Relaxed structures from a DFT study of the aqueous equilibrium [SnCl(H2O)5]³⁺ + Cl⁻ ⇌ [SnCl2(H2O)4]²⁺ + H2O

They can include metastable forms and fragments. Learned potentials proposed many of the starting structures.

A dissolved species (2 Cl, 8 H, 4 O and 1 Sn atoms, charge +2, singlet), relaxed in B3LYP-D4 in a continuum of water:
15
pbc="F F F"
Sn 0.212 -0.665 -0.296
Cl 2.352 -1.252 -1.078
Cl -0.911 -2.715 -0.566
O 0.809 1.384 0.115
O 0.708 -1.026 1.78
O -0.434 0.129 -2.194
O -1.652 0.17 0.437
H 1.092 1.942 -0.636
H -0.022 -0.93 2.423
H 0.07 0.877 -2.57
H -2.151 -0.337 1.106
H -1.382 0.356 -2.272
H 1.477 -0.554 2.159
H -1.614 1.094 0.751
H 1.447 1.527 0.84

A dissolved species (2 Cl, 10 H, 5 O and 1 Sn atoms, charge +2, singlet), relaxed in B3LYP-D4 in a continuum of water:
18
pbc="F F F"
Sn 0.038 -0.037 -0.027
Cl 0.912 -2.211 0.005
Cl -0.859 2.133 -0.022
O -0.67 -0.361 2.121
O -0.533 -0.344 -2.217
O 1.739 0.745 1.25
O -2.036 -0.932 -0.043
O 1.749 0.598 -1.344
H -1.01 0.415 2.603
H -0.065 -0.817 2.734
H -1.046 0.37 -2.639
H -0.988 -1.174 -2.451
H 1.581 0.823 2.209
H 2.611 0.32 1.15
H -2.477 -0.954 0.825
H -2.684 -0.594 -0.687
H 2.187 1.45 -1.166
H 1.551 0.57 -2.298

A dissolved species (2 Cl, 10 H, 5 O and 1 Sn atoms, charge +2, singlet), relaxed in B3LYP-D4 in a continuum of water:
18
pbc="F F F"
Sn -0.066 -0.042 -0.02
Cl 0.829 -2.208 0.045
Cl -0.871 2.162 -0.053
O -0.747 -0.314 2.12
O -0.723 -0.277 -2.158
O 1.636 0.566 1.395
O -2.127 -0.944 -0.084
O 1.618 0.662 -1.407
H -1.545 0.163 2.414
H -0.057 -0.146 2.788
H -1.118 -1.124 -2.434
H -0.058 -0.039 -2.829
H 2.547 0.427 1.077
H 1.612 1.474 1.748
H -2.509 -1.277 0.748
H -2.835 -0.457 -0.544
H 2.237 -0.023 -1.721
H 2.176 1.395 -1.087

A dissolved species (2 Cl, 10 H, 5 O and 1 Sn atoms, charge +2, singlet), relaxed in B3LYP-D4 in a continuum of water:
18
pbc="F F F"
Sn -0.026 -0.062 -0.037
Cl -0.1 -1.731 1.609
Cl 0.061 1.674 -1.617
O -1.362 -1.325 -1.333
O -0.043 1.458 1.684
O -2.173 0.459 0.468
O 1.226 -1.327 -1.415
O 2.182 0.335 0.388
H -1.264 -1.257 -2.301
H -2.318 -1.318 -1.146
H 0.688 1.414 2.327
H -0.132 2.399 1.444
H -2.277 1.02 1.258
H -2.721 0.861 -0.231
H 1.015 -2.274 -1.5
H 2.189 -1.259 -1.289
H 2.634 -0.293 0.981
H 2.419 1.224 0.711

A dissolved species (2 Cl, 8 H, 4 O and 1 Sn atoms, charge +2, singlet), relaxed in B3LYP-D4 in a continuum of water:
15
pbc="F F F"
Sn 0.617 0.235 -0.109
Cl 1.453 2.204 -1.09
Cl 2.627 -0.77 0.607
O -0.469 -1.47 0.671
O 0.073 1.186 1.757
O 0.421 -0.858 -1.964
O -1.431 0.741 -0.586
H -0.095 -1.957 1.43
H -1.422 -1.346 0.846
H -0.263 0.594 2.46
H 0.715 1.791 2.178
H 0.114 -1.783 -1.893
H 1.161 -0.851 -2.602
H -1.693 0.738 -1.527
H -1.807 1.545 -0.178

A dissolved species with 12 outer waters (2 Cl, 32 H, 16 O and 1 Sn atoms, charge +2, singlet), relaxed in B3LYP-D4 in a continuum of water:
51
pbc="F F F"
Sn 1.163 -1.017 -0.122
Cl 3.372 -1.923 0.061
Cl -0.047 -3.064 0.077
O 2.055 0.945 -0.316
O 1.066 -0.628 1.947
O 1.245 -1.167 -2.248
O -0.655 0.065 -0.408
H 2.422 1.097 -1.237
H 0.124 -0.502 2.331
H 1.823 -0.457 -2.654
H -1.515 -0.26 0.024
H 0.331 -1.153 -2.723
H 1.603 0.174 2.282
H -0.556 1.045 -0.19
H 1.399 1.683 -0.118
O -2.863 -0.675 0.737
H -3.565 -0.02 0.596
H -3.217 -1.54 0.384
O 2.213 1.471 2.933
H 1.372 1.983 3.013
H 2.743 1.95 2.277
O 2.869 0.849 -2.833
H 2.665 1.535 -3.486
H 3.826 0.604 -2.954
O -3.8 -2.956 -0.287
H -3.283 -3.175 -1.097
H -3.676 -3.715 0.304
O -1.776 -1.508 5.248
H -2.681 -1.393 5.579
H -1.665 -2.469 5.173
O -1.271 -0.183 2.924
H -1.946 -0.42 2.246
H -1.492 -0.683 3.75
O -0.741 4.737 -1.107
H -0.034 5.106 -1.66
H -1.474 4.579 -1.723
O -1.023 -1.188 -3.439
H -1.517 -1.997 -3.153
H -1.555 -0.441 -3.123
O -0.363 2.407 2.918
H -0.826 3.035 3.492
H -0.818 1.536 3.022
O 5.43 0.053 -3.03
H 5.854 0.2 -3.89
H 6.008 0.502 -2.392
O 0.023 2.501 0.231
H -0.158 2.629 1.194
H -0.256 3.317 -0.256
O -2.326 -3.466 -2.6
H -2.863 -3.87 -3.301
H -1.643 -4.126 -2.4

A dissolved species with 12 outer waters (2 Cl, 34 H, 17 O and 1 Sn atoms, charge +2, singlet), relaxed in B3LYP-D4 in a continuum of water:
54
pbc="F F F"
Sn -0.394 0.888 -0.039
Cl 0.283 -0.817 1.497
Cl -1.056 2.629 -1.52
O -1.468 1.97 1.601
O -0.709 -0.47 -1.727
O 1.047 2.381 0.842
O -2.493 0.051 0.071
O 1.615 0.683 -1.012
H -2.282 1.528 1.955
H -0.912 2.14 2.425
H -0.515 -1.436 -1.55
H -0.303 -0.241 -2.627
H 1.586 2.031 1.59
H 0.681 3.253 1.177
H -2.909 0.03 0.965
H -2.65 -0.855 -0.331
H 1.815 -0.108 -1.574
H 2.424 0.821 -0.438
O -0.421 -2.301 -5.46
H -0.171 -2.373 -6.395
H -1.364 -2.531 -5.432
O 2.474 -1.245 -2.712
H 2.124 -2.131 -2.968
H 3.433 -1.276 -2.844
O 0.371 -0.003 -4.059
H 0.042 -0.736 -4.626
H 1.27 -0.293 -3.795
O 1.129 -3.499 -3.526
H 0.593 -3.181 -4.292
H 1.497 -4.358 -3.784
O -1.719 0.155 4.801
H -1.248 -0.694 4.81
H -2.115 0.228 5.684
O 2.529 1.496 3.006
H 2.588 0.621 3.421
H 3.139 2.064 3.504
O -0.361 -3.071 -1.315
H 0.176 -3.358 -2.097
H 0.166 -3.29 -0.531
O 0.242 4.644 1.973
H -0.072 4.266 2.813
H -0.543 5.057 1.58
O -3.018 -2.368 -0.916
H -2.149 -2.804 -1.06
H -3.476 -2.913 -0.259
O -3.396 0.397 2.623
H -4.27 0.731 2.874
H -2.899 0.235 3.461
O -0.157 2.299 3.864
H 0.761 2.001 3.707
H -0.605 1.556 4.327
O 3.825 0.967 0.463
H 4.326 0.137 0.463
H 3.539 1.093 1.391
